Relaxed structures: Nb6NiAu

In Nb6NiAu, one Ni atom in 4 was replaced by Co or Pt. All runs used one cell of 32 atoms, in which the atoms and the lattice relaxed.

Nb6NiAu (Pm-3), relaxed in HSE12s:
{"group": "Pm-3", "cell": {"a": 5.128}, "sites": [["Au", "1b", 0.5, 0.5, 0.5], ["Nb", "6g", 0, 0.245, 0.5], ["Ni", "1a", 0, 0, 0]]}

Co substituting for Ni in Nb6NiAu (Pm-3), 1 in 4, relaxed in r2SCAN:
{"group": "Im-3", "cell": {"a": 10.292}, "sites": [["Au", "8c", 0.25, 0.25, 0.25], ["Co", "2a", 0, 0, 0], ["Nb", "24g", 0, 0.1217, 0.2494], ["Nb", "24g", 0, 0.3778, 0.2491], ["Ni", "6b", 0, 0, 0.5]]}

Co substituting for Ni in Nb6NiAu (Pm-3), 1 in 4, relaxed in PBEsol:
{"group": "Im-3", "cell": {"a": 10.212}, "sites": [["Au", "8c", 0.25, 0.25, 0.25], ["Co", "2a", 0, 0, 0], ["Nb", "24g", 0, 0.1217, 0.2494], ["Nb", "24g", 0, 0.3778, 0.2492], ["Ni", "6b", 0, 0, 0.5]]}

Co substituting for Ni in Nb6NiAu (Pm-3), 1 in 4, relaxed in HSE06:
{"group": "Im-3", "cell": {"a": 10.258}, "sites": [["Au", "8c", 0.25, 0.25, 0.25], ["Co", "2a", 0, 0, 0], ["Nb", "24g", 0, 0.122, 0.2493], ["Nb", "24g", 0, 0.3773, 0.2483], ["Ni", "6b", 0, 0, 0.5]]}

Co substituting for Ni in Nb6NiAu (Pm-3), 1 in 4, relaxed in HSE12s:
{"group": "Im-3", "cell": {"a": 10.252}, "sites": [["Au", "8c", 0.25, 0.25, 0.25], ["Co", "2a", 0, 0, 0], ["Nb", "24g", 0, 0.1223, 0.249], ["Nb", "24g", 0, 0.3773, 0.2483], ["Ni", "6b", 0, 0, 0.5]]}

Pt substituting for Ni in Nb6NiAu (Pm-3), 1 in 4, relaxed in r2SCAN:
{"group": "Im-3", "cell": {"a": 10.318}, "sites": [["Au", "8c", 0.25, 0.25, 0.25], ["Nb", "24g", 0, 0.1224, 0.2546], ["Nb", "24g", 0, 0.3777, 0.2473], ["Ni", "6b", 0, 0, 0.5], ["Pt", "2a", 0, 0, 0]]}

Pt substituting for Ni in Nb6NiAu (Pm-3), 1 in 4, relaxed in PBEsol:
{"group": "Im-3", "cell": {"a": 10.238}, "sites": [["Au", "8c", 0.25, 0.25, 0.25], ["Nb", "24g", 0, 0.1226, 0.2543], ["Nb", "24g", 0, 0.3777, 0.2475], ["Ni", "6b", 0, 0, 0.5], ["Pt", "2a", 0, 0, 0]]}

Pt substituting for Ni in Nb6NiAu (Pm-3), 1 in 4, relaxed in HSE06:
{"group": "Im-3", "cell": {"a": 10.284}, "sites": [["Au", "8c", 0.25, 0.25, 0.25], ["Nb", "24g", 0, 0.1225, 0.2547], ["Nb", "24g", 0, 0.3776, 0.2466], ["Ni", "6b", 0, 0, 0.5], ["Pt", "2a", 0, 0, 0]]}

Pt substituting for Ni in Nb6NiAu (Pm-3), 1 in 4, relaxed in HSE12s:
{"group": "Im-3", "cell": {"a": 10.278}, "sites": [["Au", "8c", 0.25, 0.25, 0.25], ["Nb", "24g", 0, 0.1227, 0.2546], ["Nb", "24g", 0, 0.3774, 0.2467], ["Ni", "6b", 0, 0, 0.5], ["Pt", "2a", 0, 0, 0]]}
